Relaxed structures from a DFT study of interstitial O in amorphous InGaZnO4 of low density (4.75 g/cm³)

They can include metastable forms and reference structures, such as a clean host or a free molecule. Learned potentials proposed many of the starting structures, and made any amorphous part.

A periodic cell (Ga24In24O97Zn24), relaxed in r2SCAN:
169
Lattice="13.7055 0 0 0 13.7055 0 0 0 13.7055" pbc="T T T"
In 6.922 1.528 0.092
Zn 12.134 11.327 0.071
O 7.592 8.176 0.204
Zn 1.144 10.874 0.196
O 13.084 0.915 0.427
Ga 7.611 6.323 0.355
Ga 3.141 8.327 0.358
O 4.897 8.06 0.649
Ga 10.269 7.534 0.782
In 4.04 11.485 0.791
O 10.4 11.586 0.794
O 8.563 0.414 0.876
O 6.114 5.361 0.857
O 11.776 6.396 0.95
Zn 3.584 2.048 1.019
O 8.026 3.22 1.011
O 5.956 10.692 1.02
In 10.603 4.536 1.087
In 0.074 6.924 1.116
O 9.187 6.067 1.211
O 2.546 9.96 1.161
O 5.394 2.263 1.255
O 2.164 7.091 1.287
In 1.032 0.057 1.41
O 13.56 11.914 1.406
Ga 6.462 8.97 1.537
Zn 12.272 1.848 1.832
O 9.217 2.991 1.857
Zn 4.935 6.563 1.923
Zn 6.312 3.799 1.994
O 2.127 1.702 2.111
O 10.615 8.729 2.061
O 11.913 3.624 2.304
O 13.531 8.676 2.276
Ga 9.239 1.168 2.438
In 9.78 10.586 2.417
O 7.877 9.791 2.595
O 3.923 12.33 2.684
O 0.534 5.696 2.843
O 10.947 0.751 2.881
O 3.832 5.341 2.916
Zn 1.659 9.101 2.852
Ga 2.277 6.267 3.045
O 6.023 7.814 3.007
Ga 12.021 8.674 3.314
In 13.353 11.684 3.482
O 1.227 13.285 3.509
O 13.33 1.817 3.667
O 11.639 10.502 3.726
O 6.391 4.028 3.835
In 13.303 4.076 3.758
Ga 2.549 12.005 3.87
O 8.236 1.005 3.961
O 2.575 7.832 3.952
O 1.376 10.629 3.996
In 1.715 1.587 4.154
O 9.13 11.496 4.246
Zn 5.114 12.841 4.159
Ga 7.565 10.366 4.281
Ga 11.965 0.864 4.473
Zn 4.862 4.946 4.499
O 1.409 3.613 4.675
O 5.545 0.926 4.76
O 11.669 7.803 4.808
Ga 5.86 7.983 4.824
O 6.555 11.806 4.864
O 12.379 12.851 4.91
In 7.031 2.511 4.956
Zn 10.86 11.682 5.181
O 12.073 4.72 5.314
In 8.128 13.134 5.306
O 3.406 12.585 5.352
O 7.255 9.071 5.499
O 4.609 9.088 5.61
O 5.678 6.372 5.682
O 11.441 1.694 6.006
O 2.796 1.81 6.042
In 12.769 6.631 5.958
In 2.679 8.414 6.001
O 3.773 4.597 6.087
In 10.575 3.588 6.178
O 1.055 7.056 6.214
Ga 4.58 1.271 6.263
O 8.605 2.944 6.252
Ga 2.253 3.643 6.299
O 9.923 12.719 6.558
Zn 5.988 10.049 6.717
O 5.812 2.587 6.845
O 2.081 10.16 7.023
Ga 3.12 11.754 6.976
Ga 4.565 5.956 7.082
O 7.38 13.578 7.281
Zn 10.957 0.498 7.46
O 4.778 11.266 7.541
O 4.526 0.152 7.696
Zn 7.923 1.688 7.719
O 3.334 7.147 7.691
O 1.363 4.177 7.789
O 10.424 4.811 7.874
O 12.923 6.404 8.021
Zn 8.806 12.095 7.991
O 7.261 10.934 8.092
Ga 5.955 12.549 8.111
In 1.372 6.294 8.154
O 2.002 12.556 8.266
O 9.751 1.708 8.493
Ga 5.528 3.275 8.54
O 5.145 5.081 8.625
In 2.866 0.755 8.836
Zn 9.28 3.682 8.846
O 0.911 1.408 8.991
Zn 0.271 3.164 9.033
Ga 11.731 5.49 9.019
In 1.566 10.536 9.025
O 7.248 2.911 9.214
O 11.738 13.532 9.153
O 4.222 2.381 9.478
Zn 0.04 13.479 9.569
O 9.278 11.767 9.805
O 12.515 4.036 9.879
Zn 7.835 10.315 9.892
O 13.458 11.44 9.931
O 3.363 10.612 10.016
O 5.976 12.734 9.955
O 2.008 6.103 10.122
O 0.748 8.864 10.103
Zn 10.263 0.931 10.177
In 11.284 11.734 10.169
In 4.023 5.765 10.301
O 8.664 8.537 10.329
O 11.213 6.634 10.39
O 9.435 3.669 10.738
O 11.475 9.68 10.673
O 3.273 0.12 10.822
O 5.155 7.403 10.839
Zn 4.242 12.162 10.775
Ga 10.345 8.233 10.88
Ga 7.94 2.703 10.979
Ga 13.289 9.866 11.061
O 8.45 0.883 11.203
In 4.309 9.291 11.228
Zn 11.292 3.364 11.281
O 6.457 9.779 11.262
Ga 7.023 13.382 11.271
Zn 1.379 7.441 11.369
O 0.43 0.102 11.583
In 4.502 2.147 11.559
In 7.125 7.816 11.581
O 11.305 1.504 11.685
O 4.325 4.304 11.721
O 6.635 2.966 12.207
O 11.426 12.596 12.243
Ga 2.14 0.234 12.252
O 7.463 5.91 12.254
In 11.937 6.199 12.341
O 2.732 8.463 12.315
O 5.761 0.486 12.387
Ga 12.564 0.461 12.423
O 7.824 12.114 12.35
O 4.479 11.193 12.48
Zn 5.909 4.784 12.614
O 0.091 6.924 12.706
O 10.473 7.775 12.687
O 13.425 10.277 12.823
O 2.933 1.763 12.929
O 11.389 4.321 12.908
Zn 6.456 10.872 12.886
In 9.512 12.889 13.17
O 2.224 12.695 13.703

A periodic cell (Ga24In24O97Zn24), relaxed in HSE06:
169
Lattice="13.7055 0 0 0 13.7055 0 0 0 13.7055" pbc="T T T"
O 2.215 12.723 -0.001
In 6.916 1.53 0.08
Zn 12.129 11.34 0.075
O 7.576 8.181 0.207
Zn 1.142 10.916 0.19
O 13.072 0.931 0.437
Ga 7.616 6.338 0.355
Ga 3.142 8.33 0.36
O 4.887 8.075 0.69
Ga 10.294 7.532 0.795
In 4.044 11.466 0.794
O 10.381 11.536 0.804
O 8.55 0.414 0.874
O 6.131 5.369 0.868
Zn 3.568 2.073 0.99
O 8.027 3.194 1.014
O 11.789 6.395 0.953
O 5.955 10.69 1.021
In 10.607 4.543 1.082
In 0.082 6.911 1.124
O 2.537 9.967 1.138
O 5.386 2.275 1.217
O 9.2 6.069 1.19
O 2.159 7.117 1.306
In 1.022 0.077 1.398
O 13.548 11.94 1.406
Ga 6.464 8.973 1.549
Zn 12.264 1.869 1.847
O 9.211 2.978 1.813
Zn 4.955 6.57 1.94
Zn 6.314 3.791 1.989
O 2.116 1.716 2.091
O 10.602 8.696 2.111
O 11.905 3.651 2.308
O 13.518 8.643 2.294
Ga 9.226 1.172 2.438
In 9.786 10.556 2.441
O 7.875 9.805 2.6
O 3.917 12.335 2.664
O 0.551 5.679 2.827
O 10.934 0.776 2.886
O 3.834 5.37 2.936
Zn 1.642 9.111 2.852
O 6.038 7.821 3.029
Ga 2.277 6.285 3.054
Ga 12.025 8.674 3.344
In 13.345 11.712 3.472
O 1.222 13.319 3.491
O 13.313 1.841 3.671
O 11.655 10.51 3.717
O 6.388 3.99 3.834
In 13.28 4.106 3.766
Ga 2.537 12.036 3.846
O 8.24 0.996 3.969
O 2.537 7.845 3.974
O 1.362 10.667 3.954
In 1.695 1.623 4.121
Zn 5.116 12.838 4.149
Ga 7.569 10.36 4.289
O 9.144 11.473 4.26
Ga 11.955 0.882 4.475
Zn 4.877 4.934 4.502
O 1.372 3.623 4.679
O 5.549 0.923 4.759
Ga 5.891 7.956 4.848
O 6.576 11.817 4.828
O 11.691 7.854 4.869
O 12.368 12.866 4.892
In 7.031 2.497 4.966
Zn 10.871 11.671 5.193
O 12.049 4.751 5.311
O 3.406 12.56 5.334
In 8.137 13.12 5.299
O 7.266 9.069 5.506
O 5.712 6.34 5.7
O 4.626 9.018 5.662
O 11.434 1.714 6.004
O 2.799 1.823 5.975
In 12.755 6.646 5.998
In 2.68 8.387 6.02
O 3.765 4.597 6.076
Ga 4.568 1.271 6.246
O 8.608 2.949 6.241
In 10.571 3.602 6.182
O 1.041 7.053 6.238
Ga 2.251 3.642 6.279
O 9.917 12.715 6.557
O 5.798 2.582 6.84
Zn 5.989 10.003 6.758
O 2.091 10.136 7.029
Ga 3.121 11.731 6.954
Ga 4.574 5.934 7.08
O 7.382 13.568 7.268
Zn 10.945 0.505 7.457
O 4.789 11.281 7.505
O 4.515 0.164 7.684
Zn 7.931 1.681 7.715
O 3.332 7.112 7.679
O 1.371 4.161 7.779
O 10.434 4.815 7.878
O 12.932 6.397 8.042
Zn 8.801 12.07 7.986
O 7.254 10.918 8.099
Ga 5.952 12.554 8.101
In 1.381 6.265 8.15
O 2.023 12.529 8.251
O 9.751 1.721 8.486
Ga 5.523 3.255 8.539
O 5.126 5.055 8.627
Zn 9.265 3.697 8.838
In 2.873 0.716 8.852
O 0.933 1.392 8.995
Zn 0.288 3.152 9.035
Ga 11.737 5.487 9.034
In 1.58 10.536 9.026
O 7.248 2.916 9.199
O 11.72 13.525 9.161
O 4.239 2.348 9.492
Zn 0.013 13.497 9.588
O 9.295 11.732 9.791
O 12.522 4.03 9.873
Zn 7.846 10.291 9.887
O 13.454 11.448 9.922
O 5.974 12.732 9.945
O 3.379 10.584 10.006
O 2.027 6.108 10.11
O 0.763 8.892 10.126
Zn 10.255 0.943 10.176
In 11.283 11.738 10.181
In 4.031 5.765 10.301
O 8.678 8.516 10.341
O 11.229 6.636 10.408
O 9.428 3.67 10.729
O 11.482 9.688 10.675
O 3.248 0.076 10.821
O 5.168 7.399 10.804
Zn 4.247 12.14 10.779
Ga 10.361 8.235 10.892
Ga 7.937 2.705 10.962
Ga 13.292 9.89 11.057
O 8.431 0.889 11.161
In 4.319 9.274 11.217
Zn 11.287 3.382 11.287
O 6.459 9.758 11.267
Ga 7.018 13.392 11.258
Zn 1.384 7.438 11.369
O 0.408 0.118 11.601
In 4.508 2.166 11.56
In 7.125 7.802 11.559
O 11.316 1.522 11.665
O 4.341 4.314 11.716
Ga 2.127 0.243 12.243
O 6.645 2.966 12.2
O 7.459 5.925 12.26
O 2.78 8.415 12.309
O 7.81 12.13 12.348
O 11.389 12.619 12.268
O 5.765 0.509 12.368
Ga 12.543 0.48 12.438
In 11.951 6.214 12.353
O 4.473 11.173 12.489
Zn 5.922 4.777 12.631
O 0.107 6.904 12.721
O 10.508 7.796 12.704
O 13.427 10.307 12.814
O 2.932 1.775 12.895
O 11.381 4.351 12.908
Zn 6.453 10.863 12.883
In 9.485 12.84 13.215

A periodic cell (Ga24In24O97Zn24, charge -1, net moment 1 μB), relaxed in r2SCAN:
169
Lattice="13.7055 0 0 0 13.7055 0 0 0 13.7055" pbc="T T T"
O 2.249 12.703 0.024
Zn 12.152 11.323 0.079
O 7.541 8.194 0.17
Zn 1.167 10.905 0.209
Ga 7.638 6.353 0.321
O 13.115 0.964 0.408
Ga 3.151 8.306 0.373
O 4.891 7.961 0.669
In 4.05 11.496 0.806
O 10.411 11.499 0.814
O 8.566 0.436 0.931
O 6.257 5.279 0.934
O 11.82 6.315 0.947
Ga 10.361 7.435 0.859
In 10.218 4.246 0.956
O 5.937 10.647 1.016
Zn 3.818 2.051 1.086
In 0.057 6.952 1.104
O 5.642 2.361 1.225
O 9.177 6.05 1.222
O 2.566 9.956 1.162
O 2.137 7.103 1.296
In 1.07 0.134 1.404
O 13.576 11.974 1.381
Ga 6.427 8.926 1.538
Zn 12.171 1.872 1.744
Zn 4.986 6.448 1.938
O 2.293 1.696 2.117
Zn 6.765 3.76 2.069
O 8.694 3.078 2.237
O 11.689 3.615 2.238
O 10.61 8.643 2.158
O 13.531 8.703 2.284
In 9.774 10.511 2.438
Ga 9.117 1.298 2.512
O 7.854 9.753 2.597
O 3.934 12.322 2.705
O 10.853 0.804 2.838
O 0.503 5.703 2.831
O 3.783 5.331 2.927
Zn 1.66 9.13 2.853
Ga 2.248 6.28 3.049
O 6.001 7.78 3.022
Ga 12.054 8.683 3.365
In 13.345 11.73 3.442
O 13.294 1.842 3.529
O 1.224 13.338 3.498
In 13.175 4.095 3.628
O 11.653 10.522 3.711
O 6.335 3.995 3.887
Ga 2.536 12.05 3.876
O 2.535 7.846 3.964
O 1.36 10.675 3.976
O 8.23 0.948 4.092
In 1.684 1.657 4.111
Zn 5.12 12.817 4.191
Ga 7.552 10.305 4.292
O 9.125 11.412 4.282
Ga 11.919 0.911 4.384
Zn 4.811 4.904 4.504
O 1.257 3.63 4.686
O 5.495 0.913 4.754
Ga 5.825 7.955 4.837
O 12.347 12.903 4.844
O 11.74 7.909 4.918
O 6.54 11.745 4.895
In 7.013 2.484 4.986
O 12.019 4.75 5.239
Zn 10.875 11.679 5.168
In 8.134 13.049 5.343
O 3.393 12.586 5.373
O 7.233 9.024 5.52
O 4.589 9.09 5.613
O 5.634 6.35 5.694
O 11.441 1.709 5.954
O 2.745 1.843 6.006
In 12.776 6.596 5.975
In 2.661 8.411 6.016
In 10.562 3.601 6.137
O 3.674 4.639 6.074
Ga 4.517 1.277 6.241
O 1.062 7.026 6.229
O 8.587 2.987 6.291
Ga 2.166 3.668 6.277
O 9.948 12.685 6.572
Zn 5.976 10.054 6.714
O 5.729 2.611 6.807
O 2.073 10.166 7.044
Ga 3.111 11.762 6.997
Ga 4.518 5.949 7.093
O 7.384 13.565 7.296
Zn 10.995 0.493 7.423
O 4.775 11.276 7.556
O 4.507 0.166 7.694
Zn 7.969 1.655 7.709
O 3.32 7.169 7.712
O 1.32 4.179 7.8
O 10.457 4.833 7.839
O 12.92 6.419 8.045
Zn 8.826 12.07 8.005
O 7.264 10.93 8.099
Ga 5.953 12.557 8.126
In 1.367 6.294 8.182
O 1.994 12.566 8.292
O 9.796 1.701 8.456
Ga 5.522 3.27 8.516
O 5.112 5.072 8.63
Zn 9.273 3.694 8.755
In 2.869 0.772 8.861
O 0.911 1.41 9.012
Zn 0.247 3.158 9.049
Ga 11.725 5.501 9.042
In 1.561 10.542 9.049
O 7.267 2.917 9.123
O 11.756 13.498 9.129
O 4.22 2.403 9.489
Zn 0.05 13.472 9.583
O 9.292 11.758 9.816
O 12.504 4.039 9.882
Zn 7.85 10.313 9.905
O 3.357 10.646 10.039
O 13.459 11.433 9.973
O 5.994 12.748 9.967
Zn 10.274 0.92 10.147
O 2.02 6.096 10.139
O 0.759 8.863 10.114
In 11.292 11.734 10.214
In 4.036 5.757 10.345
O 11.216 6.621 10.436
O 8.683 8.544 10.371
O 9.437 3.708 10.651
O 11.477 9.676 10.735
O 3.303 0.149 10.843
O 5.148 7.436 10.801
Zn 4.267 12.185 10.793
Ga 7.948 2.744 10.904
Ga 10.355 8.214 10.954
O 8.453 0.922 11.138
Ga 13.296 9.843 11.092
In 4.306 9.312 11.233
Zn 11.256 3.368 11.276
O 6.455 9.804 11.261
Ga 7.057 13.395 11.283
Zn 1.387 7.431 11.382
O 0.479 0.099 11.606
O 11.372 1.495 11.601
In 4.517 2.168 11.569
In 7.105 7.831 11.578
O 4.257 4.349 11.823
O 6.53 2.996 11.993
O 7.41 5.919 12.239
Ga 2.188 0.251 12.289
O 2.748 8.461 12.326
O 11.43 12.613 12.295
O 5.834 0.506 12.417
Ga 12.593 0.469 12.415
In 11.93 6.135 12.405
O 7.87 12.12 12.358
O 4.496 11.215 12.492
Zn 5.895 4.752 12.694
O 0.073 6.952 12.688
O 10.464 7.738 12.75
O 13.454 10.272 12.848
O 11.395 4.254 12.929
Zn 6.478 10.892 12.896
O 3.035 1.732 13.017
In 9.521 12.877 13.284
In 7.098 1.659 13.662
O 8.599 3.205 13.687

A periodic cell (Ga24In24O97Zn24, charge -1, net moment 1 μB), relaxed in HSE06:
169
Lattice="13.7055 0 0 0 13.7055 0 0 0 13.7055" pbc="T T T"
O 2.243 12.73 0.027
Zn 12.144 11.339 0.083
O 7.527 8.201 0.174
Zn 1.16 10.938 0.208
Ga 7.641 6.372 0.326
O 13.107 0.976 0.419
Ga 3.154 8.311 0.374
O 4.885 7.977 0.704
In 4.05 11.481 0.807
O 10.395 11.467 0.826
O 8.55 0.426 0.936
O 6.274 5.287 0.94
O 11.838 6.333 0.948
Ga 10.38 7.439 0.867
In 10.215 4.25 0.958
O 5.933 10.649 1.021
Zn 3.802 2.071 1.062
In 0.071 6.939 1.112
O 2.558 9.964 1.141
O 5.637 2.367 1.199
O 9.191 6.054 1.198
O 2.138 7.129 1.314
In 1.061 0.148 1.394
O 13.563 11.995 1.384
Ga 6.429 8.933 1.551
Zn 12.17 1.891 1.762
Zn 5.004 6.458 1.95
O 2.278 1.709 2.098
Zn 6.762 3.752 2.072
O 8.691 3.073 2.216
O 11.697 3.647 2.228
O 10.601 8.624 2.191
O 13.521 8.672 2.3
Ga 9.103 1.303 2.514
In 9.778 10.49 2.457
O 7.854 9.767 2.601
O 3.924 12.33 2.685
O 10.842 0.835 2.845
O 0.525 5.683 2.813
O 3.789 5.361 2.943
Zn 1.644 9.138 2.856
O 6.019 7.787 3.041
Ga 2.251 6.297 3.056
Ga 12.054 8.683 3.385
In 13.335 11.755 3.436
O 13.276 1.869 3.542
O 1.217 13.369 3.483
In 13.157 4.123 3.636
O 11.666 10.526 3.705
O 6.326 3.957 3.889
O 1.347 10.711 3.937
Ga 2.523 12.081 3.853
O 2.502 7.857 3.985
O 8.229 0.944 4.1
In 1.666 1.69 4.08
Zn 5.119 12.813 4.179
Ga 7.557 10.302 4.298
O 9.137 11.395 4.291
Ga 11.907 0.928 4.388
Zn 4.821 4.894 4.506
O 1.228 3.638 4.689
O 5.501 0.905 4.759
O 12.333 12.916 4.827
Ga 5.855 7.93 4.859
O 6.559 11.755 4.859
In 7.013 2.471 4.998
O 11.755 7.939 4.954
O 12.001 4.777 5.24
Zn 10.884 11.669 5.178
In 8.138 13.04 5.334
O 3.389 12.564 5.356
O 7.245 9.023 5.524
O 5.666 6.322 5.709
O 4.606 9.025 5.659
O 2.748 1.854 5.946
O 11.432 1.728 5.955
In 12.76 6.614 6.007
In 2.662 8.388 6.033
In 10.558 3.615 6.141
O 3.67 4.636 6.066
Ga 4.506 1.275 6.228
O 1.043 7.03 6.25
O 8.591 2.989 6.283
Ga 2.164 3.665 6.26
O 9.938 12.68 6.57
O 5.718 2.602 6.807
Zn 5.977 10.011 6.75
O 2.083 10.144 7.05
Ga 3.111 11.742 6.977
Ga 4.527 5.928 7.089
O 7.384 13.552 7.285
Zn 10.979 0.497 7.42
O 4.785 11.289 7.521
O 4.495 0.175 7.686
Zn 7.971 1.647 7.709
O 3.317 7.134 7.699
O 1.328 4.166 7.79
O 10.463 4.835 7.844
Zn 8.819 12.045 7.999
O 12.926 6.41 8.059
O 7.257 10.911 8.105
Ga 5.949 12.56 8.117
In 1.373 6.267 8.174
O 2.012 12.54 8.278
O 9.791 1.708 8.451
Ga 5.511 3.251 8.516
O 5.093 5.049 8.632
Zn 9.261 3.703 8.749
In 2.875 0.735 8.878
O 0.931 1.396 9.016
In 1.575 10.542 9.049
O 7.258 2.916 9.114
Zn 0.263 3.149 9.05
Ga 11.729 5.498 9.054
O 11.738 13.492 9.137
O 4.232 2.371 9.504
Zn 0.024 13.49 9.602
O 9.307 11.72 9.802
O 12.51 4.034 9.876
Zn 7.859 10.288 9.9
O 3.374 10.617 10.027
O 13.454 11.442 9.964
O 5.993 12.742 9.958
Zn 10.272 0.938 10.148
O 2.036 6.106 10.123
O 0.771 8.893 10.136
In 11.288 11.738 10.222
In 4.041 5.763 10.34
O 8.693 8.521 10.378
O 11.23 6.623 10.451
O 9.428 3.696 10.642
O 11.481 9.685 10.732
O 3.282 0.107 10.842
O 5.164 7.433 10.769
Zn 4.271 12.161 10.797
Ga 7.939 2.735 10.886
Ga 10.369 8.216 10.961
O 8.437 0.921 11.103
Ga 13.296 9.87 11.088
In 4.317 9.296 11.222
Zn 11.253 3.388 11.285
O 6.457 9.784 11.268
Ga 7.051 13.398 11.272
Zn 1.39 7.431 11.38
O 0.461 0.115 11.624
O 11.393 1.515 11.58
In 4.529 2.188 11.57
In 7.107 7.819 11.559
O 4.279 4.362 11.807
O 6.543 2.996 11.998
O 7.412 5.935 12.249
Ga 2.18 0.26 12.281
O 2.794 8.416 12.319
O 11.394 12.638 12.315
O 5.84 0.524 12.4
Ga 12.576 0.487 12.43
In 11.942 6.154 12.421
O 7.857 12.132 12.361
O 4.49 11.196 12.5
Zn 5.911 4.752 12.7
O 0.094 6.924 12.702
O 10.495 7.764 12.761
O 13.451 10.302 12.84
O 11.37 4.292 12.928
Zn 6.475 10.881 12.897
O 3.039 1.746 12.983
In 9.493 12.839 13.324
In 7.092 1.651 13.662
O 8.64 3.152 13.679

A periodic cell (Ga24In24O97Zn24, charge -1, net moment 1 μB), relaxed in r2SCAN:
169
Lattice="13.7055 0 0 0 13.7055 0 0 0 13.7055" pbc="T T T"
O 7.525 8.229 0.139
Zn 12.088 11.454 0.089
In 6.784 1.288 0.192
Ga 7.653 6.404 0.349
Zn 1.096 10.864 0.265
O 13.063 0.952 0.405
Ga 3.154 8.366 0.401
O 4.892 7.946 0.634
In 4.008 11.648 0.8
O 10.329 11.64 0.76
Ga 10.374 7.518 0.85
O 8.586 0.564 0.991
O 6.334 5.287 1.009
O 11.806 6.326 0.96
O 5.825 10.648 1.023
Zn 3.848 1.72 1.088
In 10.375 4.447 1.119
In 0.073 6.967 1.129
O 5.528 2.678 1.185
O 2.552 9.999 1.183
O 9.183 6.158 1.289
O 2.162 7.118 1.291
In 1.018 0.099 1.418
O 5.311 0.263 1.396
O 13.528 11.972 1.446
Ga 6.395 8.95 1.507
Zn 12.206 1.874 1.795
Zn 4.995 6.448 1.912
O 8.829 3.23 2.01
O 2.252 1.646 2.11
Zn 6.924 3.818 2.149
O 10.65 8.731 2.132
O 11.911 3.682 2.193
O 13.554 8.729 2.298
In 9.758 10.591 2.378
Ga 9.131 1.489 2.55
O 7.851 9.787 2.488
O 3.856 12.251 2.765
O 10.842 0.942 2.904
O 0.552 5.761 2.854
Zn 1.671 9.225 2.893
O 3.814 5.388 2.977
O 5.993 7.799 2.993
Ga 2.288 6.354 3.058
Zn 5.417 13.355 3.286
Ga 12.067 8.757 3.375
In 13.354 11.768 3.537
O 1.206 13.333 3.54
O 13.299 1.878 3.624
In 13.331 4.115 3.66
O 11.632 10.58 3.709
O 6.424 3.973 3.948
O 2.541 7.917 3.976
Ga 2.566 12.094 3.988
In 1.681 1.641 4.119
Ga 7.399 10.516 4.087
O 1.373 10.714 4.1
O 8.244 1.198 4.168
O 9.062 11.529 4.165
O 6.46 12.071 4.38
Ga 11.896 0.967 4.46
Zn 4.863 4.894 4.492
O 5.452 0.999 4.729
O 1.422 3.647 4.683
Ga 5.846 7.979 4.802
O 11.833 7.987 4.95
O 12.283 12.946 4.886
Zn 10.78 11.722 5.122
O 12.133 4.85 5.187
In 7.029 2.613 5.283
In 8.027 13.151 5.251
O 7.165 9.234 5.351
O 3.225 12.734 5.559
O 5.684 6.357 5.679
O 4.592 9 5.695
Ga 4.255 0.647 6.024
O 2.69 1.717 6.045
O 11.36 1.775 6.002
In 10.647 3.763 6.041
In 12.875 6.665 5.995
In 2.682 8.33 6.062
O 3.896 4.433 6.165
O 1.186 6.86 6.216
Ga 2.291 3.587 6.311
O 8.678 3.387 6.44
O 9.811 12.659 6.521
Zn 5.955 9.928 6.78
O 6.099 2.409 7.132
Ga 4.634 5.869 7.112
O 2.003 10.051 7.114
Ga 2.989 11.648 7.053
O 7.266 13.366 7.258
Zn 10.784 0.482 7.367
O 4.699 11.214 7.467
O 3.393 7.049 7.731
O 4.489 0.154 7.767
O 1.363 4.101 7.797
O 10.644 4.738 7.89
Zn 8.706 11.985 7.954
Zn 7.507 1.401 8.134
O 13.025 6.463 8.076
O 7.171 10.771 8.114
Ga 5.853 12.445 8.124
In 1.458 6.183 8.219
O 1.896 12.5 8.314
O 9.428 1.45 8.425
Zn 9.237 3.498 8.428
Ga 5.394 3.164 8.636
In 2.718 0.762 8.749
O 5.231 5.014 8.673
O 0.756 1.368 8.928
Zn 0.222 3.151 9.073
Ga 11.805 5.538 9.058
In 1.482 10.503 9.125
O 11.637 13.493 9.077
O 3.833 2.511 9.379
Zn 13.63 13.452 9.559
O 6.736 2.389 9.756
O 9.166 11.712 9.796
Zn 7.781 10.242 9.912
O 12.611 4.151 10.007
O 3.345 10.621 10.003
O 13.363 11.43 9.978
O 5.988 12.656 9.956
Zn 10.262 0.956 10.104
O 2.126 6.067 10.205
O 0.686 8.865 10.222
In 11.174 11.752 10.196
O 9.364 3.523 10.341
In 4.15 5.69 10.386
O 11.222 6.655 10.432
O 8.629 8.494 10.384
O 11.389 9.708 10.739
O 3.206 0.136 10.761
O 5.127 7.43 10.846
Zn 4.212 12.193 10.763
Ga 10.312 8.215 10.951
Ga 8.007 2.616 11.127
Ga 13.196 9.876 11.14
Zn 11.145 3.47 11.176
Ga 7.058 13.423 11.197
O 8.616 0.763 11.299
In 4.28 9.323 11.259
O 6.417 9.793 11.312
In 4.347 2.076 11.389
Zn 1.401 7.414 11.411
O 11.427 1.614 11.49
O 0.415 0.109 11.567
In 7.067 7.805 11.621
O 4.692 4.146 11.679
O 5.822 0.765 12.117
O 11.363 12.708 12.243
Ga 2.115 0.218 12.254
O 7.464 5.904 12.286
Ga 12.55 0.541 12.38
In 11.915 6.14 12.393
O 2.714 8.509 12.356
O 4.44 11.286 12.481
O 7.665 12.288 12.53
O 0.083 6.875 12.716
O 7.464 2.996 12.808
Zn 6.18 4.472 12.816
O 10.496 7.777 12.751
O 11.019 4.36 12.857
O 13.352 10.324 12.889
Zn 6.402 10.911 12.918
O 3.005 1.67 12.982
In 9.449 13.048 13.204
O 2.16 12.691 13.704
